Relaxed point defects in CdIn4P4Se (R3m)

Each is one defect in a periodic cell, named by the atoms that it adds and removes. Nearby atoms may have rearranged, and its site needn't be the most stable one. Unless it was free, the lattice is the bulk crystal's, which may come from another functional.

One In vacancy (Cd7In27P28Se7, charge -3), loosely relaxed in r2SCAN+rVV10:
69
Lattice="-8.3561 -7.2366 0 2.089 -10.855 0 0 -2.4122 17.2062" pbc="T T T"
P -6.274 -18.084 2.476
P -4.181 -14.467 2.461
P -6.27 -10.856 2.459
P -2.095 -10.855 2.478
P -4.181 -7.234 2.473
P 0.002 -7.228 2.461
P -2.087 -3.616 2.477
In -6.262 -15.671 3.313
In -4.182 -12.066 3.316
In 0.002 -12.063 3.315
In -6.266 -8.449 3.298
In -2.077 -8.441 3.299
In -4.175 -4.822 3.303
In 0.013 -4.828 3.319
P -6.272 -15.677 5.886
P -4.183 -12.059 5.893
P -0.009 -12.059 5.892
P -6.27 -8.437 5.879
P -2.086 -8.437 5.878
P -4.18 -4.825 5.885
P 0 -4.816 5.895
In -4.172 -9.646 6.738
In -4.176 -16.885 6.754
In -6.265 -13.273 6.76
In -2.092 -13.275 6.757
In 0.005 -9.649 6.756
In -2.08 -6.032 6.752
In 0.004 -2.404 6.753
P -4.193 -16.875 9.299
P -6.273 -13.277 9.303
P -2.112 -13.277 9.311
P -4.183 -9.642 9.293
P 0.004 -9.645 9.3
P -2.074 -6.036 9.305
P 0 -2.388 9.305
In -2.083 -3.617 10.147
In -6.27 -10.869 10.15
In -2.076 -10.856 10.152
In -4.185 -7.22 10.153
In -6.263 -18.081 10.269
In -4.188 -14.48 10.274
In 0.012 -7.248 10.264
P -2.095 -10.853 12.706
P -6.275 -10.85 12.703
P -4.183 -7.213 12.705
P -2.086 -3.611 12.703
P -6.262 -17.769 12.781
P -4.459 -14.62 12.791
P 0.259 -7.402 12.781
In -2.204 -15.588 13.409
In -4.169 -12.188 13.407
In 0.136 -11.992 13.399
In -6.383 -8.385 13.402
In -1.988 -8.367 13.406
In 0 -4.971 13.4
Se -6.266 -15.684 15.785
Se -2.102 -15.695 16.08
Se -4.216 -12.066 16.079
Se -0.016 -12.036 16.074
Se -2.069 -8.459 16.077
Se -6.265 -8.411 16.074
Se 0.026 -4.822 16.073
Cd -4.338 -16.788 17.127
Cd -6.274 -13.464 17.124
Cd -2.104 -13.27 17.146
Cd 2.086 -13.253 17.143
Cd -4.181 -9.646 17.144
Cd 0.165 -9.556 17.124
Cd -2.075 -6.033 17.144

One In vacancy (Cd7In27P28Se7, charge -2, atomic moments summing to 0.6 μB), relaxed in r2SCAN+rVV10:
69
Lattice="-8.3561 -7.2366 0 2.089 -10.855 0 0 -2.4122 17.2062" pbc="T T T"
P -6.275 -18.082 2.478
P -4.182 -14.465 2.465
P -6.272 -10.858 2.46
P -2.095 -10.852 2.482
P -4.181 -7.234 2.477
P 0.003 -7.223 2.464
P -2.084 -3.615 2.477
In -6.263 -15.668 3.316
In -4.182 -12.064 3.318
In 0.002 -12.064 3.317
In -6.268 -8.451 3.294
In -2.076 -8.437 3.299
In -4.174 -4.82 3.297
In 0.012 -4.825 3.326
P -6.277 -15.672 5.891
P -4.186 -12.056 5.895
P -0.01 -12.056 5.895
P -6.272 -8.439 5.876
P -2.089 -8.433 5.881
P -4.184 -4.821 5.876
P -0.002 -4.813 5.9
In -4.177 -16.884 6.729
In -2.094 -13.274 6.743
In -4.173 -9.644 6.735
In -2.085 -6.026 6.739
In 0.003 -2.4 6.746
In -6.267 -13.268 6.757
In 0 -9.647 6.751
P -4.191 -16.876 9.281
P -6.287 -13.282 9.31
P -2.11 -13.273 9.304
P -4.182 -9.641 9.299
P -0.006 -9.633 9.304
P -2.087 -6.022 9.297
P -0.005 -2.393 9.308
In -6.269 -10.868 10.142
In -2.08 -10.862 10.149
In -4.182 -7.219 10.146
In -2.091 -3.612 10.15
In -6.264 -18.069 10.208
In -4.193 -14.487 10.222
In -0.015 -7.236 10.26
P -6.238 -17.863 12.738
P -4.391 -14.621 12.749
P 0.017 -14.426 12.712
P -6.301 -10.858 12.702
P -2.124 -10.861 12.71
P -4.165 -7.215 12.705
P 0.248 -7.403 12.767
In -2.168 -15.602 13.431
In -6.322 -8.39 13.445
In -1.987 -8.371 13.417
In -0.026 -4.977 13.416
In -4.219 -12.174 13.451
In 0.077 -11.962 13.457
Se -6.247 -15.694 15.77
Se -2.095 -15.691 16.075
Se -4.222 -12.078 16.087
Se -0.002 -12.023 16.093
Se -2.062 -8.465 16.068
Se -6.255 -8.41 16.083
Se 0.026 -4.836 16.066
Cd -4.333 -16.777 17.14
Cd -6.285 -13.487 17.134
Cd 0.181 -9.533 17.137
Cd -2.096 -13.269 17.157
Cd -8.348 -9.652 17.152
Cd -4.168 -9.648 17.157
Cd -2.074 -6.042 17.153

One interstitial Se atom (Cd7In28P28Se8, charge -2), loosely relaxed in r2SCAN+rVV10:
71
Lattice="-8.3561 -7.2366 0 2.089 -10.855 0 0 -2.4122 17.2062" pbc="T T T"
Cd -4.595 -14.875 0.135
Cd -5.811 -10.888 0.075
Cd -0.118 -6.814 0.116
P -2.079 -10.893 2.414
P -2.103 -3.589 2.441
P -6.296 -18.102 2.465
P -6.221 -10.851 2.543
P -4.167 -7.228 2.452
P -4.256 -14.531 2.593
P -0.025 -7.185 2.591
In -4.149 -12.088 3.305
In -0.005 -12.064 3.332
In -2.098 -8.493 3.258
In -6.254 -8.417 3.266
In -4.172 -4.824 3.28
In -0.001 -4.768 3.322
In -6.329 -15.725 3.385
P -2.095 -8.49 5.837
P -6.22 -8.401 5.839
P -6.297 -15.695 5.948
P -4.192 -12.055 5.87
P -0.002 -12.053 5.895
P -4.173 -4.823 5.859
P 0.004 -4.79 5.888
In -2.076 -6.076 6.627
In -4.163 -16.873 6.735
In -6.268 -13.265 6.721
In -2.108 -13.263 6.672
In -4.172 -9.656 6.741
In 0.058 -2.362 6.653
In -0.018 -9.662 6.771
P -2.123 -13.242 9.203
P -2.074 -6.071 9.167
P 0.072 -2.357 9.182
P -4.172 -16.877 9.303
P -6.257 -13.263 9.29
P -4.17 -9.639 9.312
P -0.002 -9.636 9.328
In -2.049 -3.605 9.789
In -6.27 -10.854 10.142
In -4.147 -7.209 10.139
In -6.262 -18.093 10.163
In -4.15 -14.47 10.154
In -2.072 -10.872 10.155
In 0.005 -7.207 10.153
P -2.077 -3.607 12.233
P -6.295 -18.105 12.724
P -4.148 -14.482 12.714
P -2.061 -10.906 12.712
P -6.325 -10.838 12.7
P -4.131 -7.184 12.698
P 0.004 -7.189 12.712
In -6.262 -15.678 13.526
In -4.214 -12.051 13.465
In -2.055 -8.479 13.466
In -6.226 -8.403 13.462
In -1.969 -15.604 13.598
In 0.016 -12.227 13.605
In -0.137 -4.744 13.591
Se -0.108 -14.526 15.228
Se -6.282 -15.632 16.128
Se -3.894 -12.023 16.056
Se -6.376 -8.7 16.054
Se -2.198 -8.232 16.063
Se 0.408 -5.088 16.241
Se -2.673 -15.99 16.27
Se 0.086 -11.561 16.277
Cd -1.86 -13.429 17.075
Cd -4.159 -9.622 17.147
Cd -2.216 -5.765 17.103
Cd -0.193 -2.588 17.128

One interstitial Se atom (Cd7In28P28Se8, charge -1, atomic moments summing to 0.7 μB), loosely relaxed in r2SCAN+rVV10:
71
Lattice="-8.3561 -7.2366 0 2.089 -10.855 0 0 -2.4122 17.2062" pbc="T T T"
Cd -4.589 -14.997 0.044
Cd -5.902 -10.83 0.013
Cd -0.075 -6.675 0.079
Cd -1.836 -10.364 0.166
P -2.124 -3.573 2.447
P -6.302 -18.088 2.452
P -4.235 -14.499 2.485
P -6.258 -10.821 2.494
P -4.192 -7.206 2.485
P -0.032 -7.163 2.534
P -2.094 -10.785 2.589
In -6.312 -15.686 3.316
In -4.189 -12.068 3.274
In -0.001 -12.049 3.343
In -6.28 -8.412 3.293
In -4.192 -4.797 3.293
In -0.017 -4.752 3.315
In -2.108 -8.375 3.375
P -4.17 -12.077 5.85
P -6.283 -15.687 5.877
P 0.003 -12.059 5.903
P -6.259 -8.431 5.868
P -2.089 -8.419 5.923
P -4.173 -4.814 5.864
P 0.004 -4.787 5.88
In -4.167 -16.88 6.69
In -6.262 -13.268 6.679
In -2.081 -13.272 6.717
In -4.171 -9.669 6.687
In 0.002 -9.652 6.722
In -2.074 -6.005 6.708
In 0.021 -2.392 6.725
P -4.161 -16.904 9.249
P -6.253 -13.297 9.242
P -2.068 -13.298 9.271
P -4.154 -9.69 9.251
P 0.019 -9.677 9.276
P -2.067 -6.052 9.256
P 0.029 -2.432 9.276
In -6.231 -18.116 10.107
In -4.158 -14.497 10.098
In -6.239 -10.896 10.094
In -2.053 -10.894 10.111
In -4.155 -7.275 10.06
In 0.025 -7.268 10.091
In -2.052 -3.658 10.114
P -6.255 -10.904 12.646
P -4.157 -7.29 12.607
P 0.026 -7.266 12.647
P -6.249 -18.133 12.657
P -4.168 -14.516 12.651
P -2.039 -10.908 12.673
P -2.077 -3.67 12.653
In -4.143 -12.103 13.428
In -6.232 -8.48 13.44
In -2.06 -8.485 13.428
In -2.098 -15.762 13.528
In -6.251 -15.726 13.492
In 0.028 -4.871 13.528
In 0.039 -12.123 13.598
Se -0.473 -14.257 15.843
Se -2.651 -16.132 16.027
Se -3.948 -11.995 16.04
Se -6.378 -8.829 16.023
Se -2.202 -8.267 16.028
Se -6.172 -15.603 16.102
Se 0.399 -11.378 16.09
Se 0.257 -5.143 16.106
Cd -2.278 -5.812 17.129
Cd -0.229 -2.678 17.145
Cd -4.149 -9.604 17.183

One interstitial P atom (Cd7In28P29Se7, charge +1), loosely relaxed in r2SCAN+rVV10:
71
Lattice="-8.3561 -7.2366 0 2.089 -10.855 0 0 -2.4122 17.2062" pbc="T T T"
Cd -2.09 -10.866 0.016
P -6.091 -17.929 2.424
P -4.115 -14.663 2.435
P -6.2 -11.115 2.43
P -0.317 -7.187 2.42
P -1.828 -3.388 2.419
P -2.113 -10.924 2.529
P -4.353 -7.106 2.508
P -6.344 -5.969 3.05
In -3.796 -4.6 3.346
In -6.632 -15.443 3.398
In -4.118 -12.241 3.429
In 0.083 -11.861 3.424
In -6.272 -8.82 3.373
In -2.276 -8.497 3.392
In 0.004 -4.835 3.372
P -6.369 -15.63 5.918
P -6.275 -8.518 5.895
P -2.127 -8.453 5.934
P -4.099 -4.776 5.874
P -0.002 -4.827 5.914
P -4.178 -12.099 5.964
P 0.017 -12.029 5.955
In -4.18 -16.87 6.393
In -6.283 -13.256 6.801
In -2.057 -13.259 6.782
In -4.179 -9.684 6.776
In -0.041 -9.638 6.806
In -2.072 -6.045 6.759
In -0.005 -2.431 6.773
P -4.181 -16.881 9.083
P -6.275 -13.275 9.336
P -2.087 -13.273 9.323
P -4.181 -9.656 9.316
P -0.012 -9.654 9.342
P -2.086 -6.029 9.302
P 0.008 -2.419 9.314
In -4.216 -7.212 10.042
In -6.216 -18.073 10.051
In -4.173 -14.533 10.069
In -6.256 -10.868 10.129
In -2.093 -10.868 10.144
In -0.006 -7.244 10.142
In -2.077 -3.624 10.125
P -6.251 -18.091 12.625
P -4.182 -14.49 12.65
P -4.193 -7.216 12.615
P -6.255 -10.859 12.683
P -2.093 -10.852 12.698
P -0.005 -7.237 12.699
P -2.084 -3.618 12.686
In -6.26 -15.7 13.449
In 0.022 -12.056 13.443
In -6.251 -8.441 13.425
In -2.113 -8.43 13.447
In -2.086 -15.683 13.458
In -4.168 -12.084 13.47
In 0.016 -4.822 13.463
Se -6.244 -8.445 16.031
Se -6.277 -15.719 16.068
Se -2.085 -15.668 16.078
Se -4.163 -12.065 16.097
Se -0.02 -12.072 16.07
Se -2.137 -8.42 16.068
Se 0.038 -4.805 16.076
Cd -6.248 -20.467 17.113
Cd -4.165 -16.909 17.127
Cd -6.253 -13.3 17.133
Cd -0.038 -9.651 17.122
Cd -2.065 -6.014 17.13
Cd -4.198 -9.653 17.201

One interstitial P atom (Cd7In28P29Se7, charge +3), relaxed in r2SCAN+rVV10:
71
Lattice="-8.3561 -7.2366 0 2.089 -10.855 0 0 -2.4122 17.2062" pbc="T T T"
P -6.194 -18.067 2.421
P -4.19 -7.293 2.448
P -4.232 -14.434 2.45
P -6.209 -10.836 2.461
P -2.129 -10.806 2.451
P -0.014 -7.289 2.454
P -2.098 -3.606 2.695
In 0.021 -11.837 3.187
In -4.353 -4.929 3.193
In 0.177 -4.922 3.216
In -6.268 -15.689 3.271
In -4.145 -12.062 3.315
In -6.265 -8.464 3.315
In -2.096 -8.424 3.323
P -2.125 -3.591 4.973
P -6.29 -15.724 5.836
P 0.014 -12.219 5.802
P -4.032 -4.725 5.828
P -0.139 -4.722 5.836
P -4.258 -12.041 5.872
P -2.096 -8.508 5.879
P -6.186 -8.388 5.868
In -6.277 -13.32 6.739
In -4.207 -16.853 6.751
In -4.178 -9.657 6.786
In -0.006 -9.649 6.765
In -2.081 -6.177 6.85
In 0.16 -2.325 6.837
In -2.23 -13.173 6.858
P -4.147 -16.858 9.283
P -6.297 -13.27 9.279
P -4.188 -9.653 9.319
P 0 -9.682 9.294
P 0.012 -2.402 9.341
P -2.099 -13.247 9.359
P -2.088 -6.039 9.351
In -6.235 -18.073 10.125
In -4.193 -14.465 10.143
In -6.259 -10.874 10.15
In 0.007 -7.267 10.139
In -2.082 -3.616 10.128
In -2.095 -10.832 10.173
In -4.177 -7.251 10.153
P -6.253 -18.085 12.668
P -4.178 -14.477 12.691
P -6.279 -10.87 12.697
P -2.088 -10.84 12.714
P -0.001 -7.25 12.691
P -4.177 -7.233 12.7
P -2.088 -3.62 12.683
In 0.017 -12.061 13.447
In -6.258 -15.687 13.473
In -2.078 -15.682 13.483
In -4.172 -12.067 13.46
In -6.26 -8.454 13.457
In -2.085 -8.434 13.507
In -0.006 -4.843 13.481
Se -6.281 -15.677 16.078
Se -2.095 -15.667 16.119
Se -4.186 -12.064 16.062
Se -0.001 -12.068 16.057
Se -6.257 -8.433 16.063
Se -2.093 -8.442 16.138
Se 0.002 -4.83 16.116
Cd -6.256 -20.48 17.116
Cd -4.201 -16.889 17.141
Cd -2.096 -13.234 17.144
Cd -4.202 -9.673 17.143
Cd 0.015 -9.679 17.146
Cd -2.093 -6.022 17.136
Cd -6.246 -13.279 17.156

One interstitial P atom (Cd7In28P29Se7, charge -1), loosely relaxed in r2SCAN+rVV10:
71
Lattice="-8.3561 -7.2366 0 2.089 -10.855 0 0 -2.4122 17.2062" pbc="T T T"
Cd -2.135 -3.432 0.027
Cd -4.083 -6.88 0.132
Cd -6.194 -10.175 0.254
P -6.299 -18.032 2.51
P -4.214 -14.433 2.474
P -2.117 -10.818 2.481
P -0.056 -7.197 2.478
P -2.13 -3.566 2.524
P -6.303 -10.763 2.645
P -4.212 -7.164 2.594
In -6.303 -15.621 3.314
In -4.187 -12.031 3.312
In -0.024 -12.01 3.329
In -2.113 -8.419 3.33
In -0.048 -4.804 3.311
In -6.309 -8.355 3.416
In -4.214 -4.749 3.368
P -6.291 -15.685 5.884
P -4.185 -12.076 5.89
P -0.004 -12.059 5.891
P -2.112 -8.459 5.898
P -0.025 -4.862 5.871
P -4.19 -4.81 5.922
P -6.287 -8.436 5.956
In -4.188 -16.876 6.724
In -6.273 -13.282 6.71
In -2.08 -13.261 6.738
In -4.185 -9.677 6.733
In -0.013 -9.658 6.728
In -2.104 -6.054 6.729
In -0.016 -2.466 6.689
P 0.004 -2.551 9.236
P -4.177 -16.961 9.265
P -6.257 -13.351 9.264
P -2.064 -13.331 9.288
P -4.171 -9.731 9.294
P -0.007 -9.72 9.284
P -2.089 -6.11 9.286
In -6.261 -18.231 9.996
In -4.143 -14.558 10.09
In -6.247 -10.958 10.12
In -4.177 -7.32 10.111
In 0.016 -7.309 10.123
In -2.078 -3.711 10.148
In -2.078 -10.938 10.158
P -6.276 -18.363 12.516
P -4.201 -14.654 12.614
P -6.261 -11.015 12.68
P -2.138 -11.031 12.71
P -4.186 -7.365 12.67
P 0.002 -7.387 12.676
P -2.079 -3.781 12.711
In -6.289 -15.988 13.355
In -2.106 -15.809 13.49
In -0.003 -12.208 13.485
In -6.262 -8.599 13.456
In -2.094 -8.606 13.465
In 0.041 -4.995 13.543
In -4.254 -12.296 13.605
Se -5.431 -14.258 15.738
P -6.358 -16.338 15.82
Se -2.176 -15.675 16.107
Se -0.052 -11.981 16.087
Se -3.927 -11.603 16.127
Se -6.239 -8.54 16.057
Se -2.075 -8.221 16.056
Se -0.055 -4.687 16.139
Cd -4.321 -16.948 17.164
Cd -2.143 -13.236 17.165
Cd 2.026 -13.112 17.203
Cd -0.048 -9.445 17.179

One interstitial P atom (Cd7In28P29Se7, charge -3), loosely relaxed in r2SCAN+rVV10:
71
Lattice="-8.3561 -7.2366 0 2.089 -10.855 0 0 -2.4122 17.2062" pbc="T T T"
Cd -4.597 -14.902 0.125
Cd -5.728 -10.922 0.08
Cd -0.165 -6.765 0.117
P -6.306 -18.105 2.428
P -2.077 -10.899 2.378
P -4.168 -7.225 2.432
P -2.103 -3.581 2.409
P -6.211 -10.854 2.545
P -4.265 -14.536 2.592
P -0.037 -7.174 2.596
In -2.106 -8.505 3.239
In -6.261 -8.411 3.24
In -4.139 -12.088 3.299
In -0.008 -12.061 3.326
In -4.169 -4.818 3.259
In -0.006 -4.754 3.314
In -6.341 -15.733 3.37
P -2.101 -8.501 5.825
P -6.215 -8.392 5.822
P -4.176 -4.822 5.846
P -6.303 -15.695 5.942
P -4.2 -12.049 5.866
P -0.005 -12.049 5.892
P 0.002 -4.784 5.885
In -2.078 -6.085 6.612
In 0.065 -2.352 6.645
In -4.166 -16.869 6.743
In -6.271 -13.265 6.73
In -2.118 -13.259 6.663
In -4.178 -9.651 6.757
In -0.023 -9.659 6.784
P -2.077 -6.085 9.146
P -2.139 -13.233 9.186
P 0.08 -2.351 9.166
P -4.18 -16.878 9.313
P -6.256 -13.265 9.302
P -4.176 -9.638 9.332
P -0.008 -9.629 9.341
In -2.058 -3.604 9.724
In -6.273 -18.101 10.191
In -4.143 -14.472 10.187
In -6.283 -10.857 10.175
In -2.071 -10.876 10.186
In -4.148 -7.2 10.167
In 0 -7.194 10.184
P -2.08 -3.618 12.138
P -6.325 -18.132 12.748
P -4.123 -14.502 12.743
P -6.36 -10.853 12.73
P -2.043 -10.932 12.74
P -4.124 -7.16 12.723
P 0.002 -7.164 12.74
In -6.264 -15.688 13.527
In -4.226 -12.056 13.47
In -2.053 -8.49 13.473
In -6.224 -8.402 13.46
In -1.875 -15.555 13.659
In 0.012 -12.342 13.66
In -0.228 -4.707 13.662
P -0.047 -14.526 15.189
Se -6.288 -15.655 16.138
Se -3.839 -12.026 16.06
Se -6.41 -8.73 16.053
Se -2.232 -8.17 16.067
Se -2.684 -15.97 16.297
Se 0.079 -11.517 16.312
Se 0.484 -5.133 16.282
Cd -1.752 -13.459 17.018
Cd -4.169 -9.62 17.116
Cd -2.182 -5.639 17.05
Cd -0.279 -2.655 17.069

One interstitial P atom (Cd7In28P29Se7, charge +2, atomic moments summing to 0.5 μB), relaxed in r2SCAN+rVV10:
71
Lattice="-8.3561 -7.2366 0 2.089 -10.855 0 0 -2.4122 17.2062" pbc="T T T"
P -6.043 -17.929 2.438
P -4.161 -14.725 2.45
P -6.185 -11.146 2.389
P -0.343 -7.173 2.392
P -1.835 -3.381 2.39
P -2.107 -10.9 2.503
P -4.376 -7.073 2.502
P -6.328 -5.985 3.21
In -6.691 -15.45 3.408
In -4.097 -12.222 3.438
In 0.073 -11.886 3.434
In -6.245 -8.875 3.391
In -2.275 -8.498 3.416
In 0.007 -4.829 3.367
In -3.776 -4.578 3.381
P -6.354 -15.642 5.911
P -6.271 -8.51 5.898
P -2.136 -8.441 5.94
P -4.114 -4.774 5.889
P 0 -4.824 5.901
P -4.176 -12.104 5.959
P 0.025 -12.025 5.954
In -4.178 -16.875 6.49
In -6.286 -13.259 6.793
In -2.053 -13.251 6.791
In -4.18 -9.688 6.783
In -0.044 -9.631 6.802
In -2.068 -6.03 6.764
In -0.002 -2.434 6.776
P -4.182 -16.881 9.125
P -6.275 -13.279 9.324
P -2.083 -13.271 9.325
P -4.183 -9.657 9.315
P -0.015 -9.643 9.332
P -2.085 -6.025 9.3
P 0.007 -2.419 9.311
In -4.203 -7.216 10.047
In -6.233 -18.076 10.054
In -4.171 -14.518 10.08
In -6.258 -10.873 10.123
In -2.09 -10.865 10.14
In -0.004 -7.239 10.146
In -2.076 -3.623 10.131
P -6.26 -18.088 12.621
P -4.185 -7.214 12.613
P -4.181 -14.482 12.657
P -6.256 -10.865 12.673
P -2.086 -10.851 12.695
P -0.004 -7.233 12.705
P -2.087 -3.62 12.692
In -6.257 -15.698 13.442
In 0.024 -12.059 13.443
In -6.252 -8.441 13.375
In -2.11 -8.432 13.44
In -2.091 -15.683 13.457
In -4.164 -12.074 13.461
In 0.015 -4.818 13.462
Se -6.241 -8.447 15.987
Se -6.275 -15.731 16.068
Se -2.113 -15.677 16.087
Se -0.006 -12.085 16.077
Se -4.156 -12.047 16.095
Se -2.143 -8.417 16.065
Se 0.043 -4.792 16.084
Cd -4.179 -16.946 17.12
Cd -6.242 -13.305 17.083
Cd -0.049 -9.656 17.084
Cd -8.306 -9.595 17.106
Cd -2.069 -6.002 17.09
Cd -2.09 -13.279 17.189
Cd -4.216 -9.633 17.178

One interstitial P atom (Cd7In28P29Se7, charge -2, atomic moments summing to 0.6 μB), loosely relaxed in r2SCAN+rVV10:
71
Lattice="-8.3561 -7.2366 0 2.089 -10.855 0 0 -2.4122 17.2062" pbc="T T T"
Cd -4.625 -14.819 0.064
Cd -5.631 -10.986 0.08
Cd -0.304 -6.804 0.054
P -6.3 -18.114 2.441
P -2.076 -10.888 2.41
P -4.245 -14.517 2.535
P -6.221 -10.862 2.52
P -4.184 -7.234 2.456
P -0.047 -7.197 2.527
P -2.117 -3.593 2.452
In -6.328 -15.718 3.318
In -4.146 -12.085 3.308
In -0.009 -12.062 3.342
In -2.109 -8.489 3.266
In -6.268 -8.431 3.269
In -4.187 -4.829 3.277
In -0.005 -4.787 3.29
P -2.107 -8.471 5.847
P -6.248 -8.411 5.847
P -6.307 -15.687 5.895
P -0.01 -12.051 5.902
P -4.197 -12.05 5.87
P -4.19 -4.82 5.855
P -0.005 -4.795 5.865
In -2.088 -6.055 6.648
In -4.187 -16.87 6.719
In -6.276 -13.267 6.71
In -2.116 -13.263 6.674
In -4.185 -9.646 6.744
In 0.035 -2.38 6.676
In -0.022 -9.65 6.755
P -2.154 -13.221 9.207
P -2.092 -6.033 9.195
P 0.036 -2.37 9.213
P -4.188 -16.864 9.286
P -6.269 -13.258 9.283
P -4.187 -9.626 9.317
P -0.009 -9.622 9.312
In -2.113 -3.57 9.87
In -4.167 -7.192 10.139
In -0.008 -7.196 10.15
In -6.27 -18.086 10.151
In -4.169 -14.465 10.17
In -6.281 -10.854 10.151
In -2.079 -10.85 10.158
P -2.065 -3.593 12.34
P -6.274 -18.101 12.709
P -4.091 -14.504 12.726
P -6.303 -10.856 12.712
P -2.03 -10.911 12.714
P -4.12 -7.172 12.7
P 0.02 -7.191 12.706
In -6.212 -8.412 13.448
In -6.229 -15.669 13.507
In -4.183 -12.069 13.466
In -2.049 -8.481 13.458
In 0.066 -12.224 13.636
In -0.086 -4.774 13.644
In -1.865 -15.614 13.688
P -1.852 -3.837 15.399
Se -6.428 -8.674 16.047
Se -2.338 -8.158 16.043
Se -6.398 -15.662 16.119
Se -3.829 -12.001 16.061
Se -2.723 -15.804 16.212
Se 0.045 -11.564 16.214
Se 0.515 -5.244 16.244
Cd -1.715 -13.419 17.07
Cd -4.239 -9.625 17.15
Cd -2.269 -5.701 17.142
Cd -0.196 -2.699 17.115

One interstitial Cd atom (Cd8In28P28Se7, charge +2), relaxed in r2SCAN+rVV10:
71
Lattice="-8.3561 -7.2366 0 2.089 -10.855 0 0 -2.4122 17.2062" pbc="T T T"
Cd -6.261 -6.032 1.546
P -6.278 -18.083 2.516
P -4.187 -14.465 2.517
P -6.285 -10.892 2.474
P -2.086 -10.853 2.456
P -4.174 -7.252 2.527
P -0.032 -7.206 2.481
P -2.061 -3.611 2.476
In -6.367 -15.616 3.444
In -0.066 -12.105 3.361
In -4.169 -11.975 3.356
In -6.269 -8.566 3.439
In -2.012 -8.497 3.365
In -4.076 -4.776 3.44
In 0 -4.827 3.37
P -4.177 -12.068 5.894
P 0.009 -12.042 5.897
P -2.107 -8.434 5.898
P -0.004 -4.819 5.907
P -6.278 -15.669 5.955
P -6.273 -8.445 5.952
P -4.174 -4.813 5.953
In -4.173 -16.883 6.741
In -6.267 -13.251 6.744
In -2.074 -13.248 6.741
In -4.17 -9.665 6.742
In -0.016 -9.642 6.745
In -2.072 -6.032 6.745
In -0.009 -2.42 6.748
P -4.177 -16.886 9.29
P -6.267 -13.266 9.288
P -2.088 -13.262 9.286
P -4.179 -9.657 9.289
P -0.01 -9.648 9.291
P -2.083 -6.033 9.29
P -0.003 -2.414 9.294
In -6.268 -18.092 10.087
In -4.17 -14.475 10.091
In -6.263 -10.863 10.097
In -2.086 -10.861 10.106
In -4.167 -7.244 10.085
In 0.009 -7.241 10.102
In -2.085 -3.624 10.097
P -6.275 -18.081 12.656
P -4.176 -14.47 12.657
P -6.271 -10.865 12.665
P -2.087 -10.855 12.667
P -4.168 -7.234 12.655
P 0 -7.236 12.664
P -2.093 -3.619 12.66
In -6.261 -8.444 13.35
In -6.256 -15.674 13.437
In -2.087 -15.681 13.435
In -4.166 -12.063 13.438
In 0.008 -12.07 13.435
In -2.077 -8.452 13.44
In -0.005 -4.829 13.44
Se -6.268 -8.439 16.04
Se -6.306 -15.655 16.059
Se -2.057 -15.667 16.058
Se -4.195 -12.103 16.06
Se -0.037 -12.029 16.057
Se -2.061 -8.426 16.063
Se -0.012 -4.854 16.062
Cd -4.186 -16.738 17.118
Cd 1.958 -13.331 17.119
Cd -4.047 -9.73 17.129
Cd -6.284 -13.262 17.182
Cd -2.092 -13.27 17.157
Cd 0.004 -9.646 17.187
Cd -2.094 -6.038 17.182

One interstitial In atom (Cd7In29P28Se7, charge +3), relaxed in r2SCAN+rVV10:
71
Lattice="-8.3561 -7.2366 0 2.089 -10.855 0 0 -2.4122 17.2062" pbc="T T T"
In -6.261 -6.013 1.546
P -2.076 -10.842 2.432
P -6.235 -18.05 2.491
P -4.176 -14.495 2.501
P -6.279 -10.902 2.459
P -4.201 -7.222 2.502
P -0.041 -7.188 2.468
P -2.033 -3.595 2.458
In -0.087 -12.11 3.376
In -4.157 -11.927 3.374
In -1.986 -8.501 3.378
In 0.008 -4.819 3.388
In -6.399 -15.582 3.481
In -6.262 -8.596 3.467
In -4.025 -4.75 3.474
P -4.158 -12.068 5.893
P 0.036 -12.024 5.893
P -2.105 -8.423 5.898
P 0.011 -4.809 5.914
P -6.265 -15.659 5.974
P -6.256 -8.44 5.964
P -4.156 -4.8 5.97
In -4.156 -16.876 6.748
In -2.047 -13.232 6.748
In -6.255 -13.238 6.755
In -4.157 -9.663 6.755
In -0.009 -9.627 6.756
In -2.054 -6.022 6.755
In 0.01 -2.415 6.761
P -4.154 -16.877 9.291
P -6.245 -13.254 9.294
P -2.062 -13.25 9.286
P -4.157 -9.647 9.296
P 0.011 -9.636 9.293
P -2.063 -6.022 9.293
P 0.018 -2.401 9.3
In -6.244 -18.079 10.085
In -4.146 -14.464 10.082
In -6.242 -10.851 10.1
In -2.063 -10.85 10.105
In -4.145 -7.233 10.086
In 0.03 -7.229 10.101
In -2.063 -3.614 10.094
P -4.156 -14.462 12.647
P -6.256 -18.075 12.659
P -6.254 -10.859 12.672
P -2.069 -10.849 12.663
P -4.148 -7.23 12.66
P 0.02 -7.231 12.662
P -2.076 -3.613 12.655
In -6.242 -8.438 13.322
In -6.235 -15.664 13.42
In -2.072 -15.672 13.416
In -4.144 -12.059 13.42
In 0.025 -12.067 13.414
In -2.055 -8.45 13.428
In 0.009 -4.826 13.424
Se -6.311 -15.652 16.046
Se -2.023 -15.66 16.044
Se -4.186 -12.126 16.047
Se -0.031 -12.017 16.04
Se -0.001 -4.874 16.049
Se -6.257 -8.431 16.093
Se -2.041 -8.428 16.054
Cd -4.169 -16.652 17.091
Cd 1.924 -13.365 17.073
Cd -2.072 -13.264 17.13
Cd -4 -9.766 17.088
Cd -6.276 -13.265 17.166
Cd 0.015 -9.649 17.176
Cd -2.083 -6.05 17.165
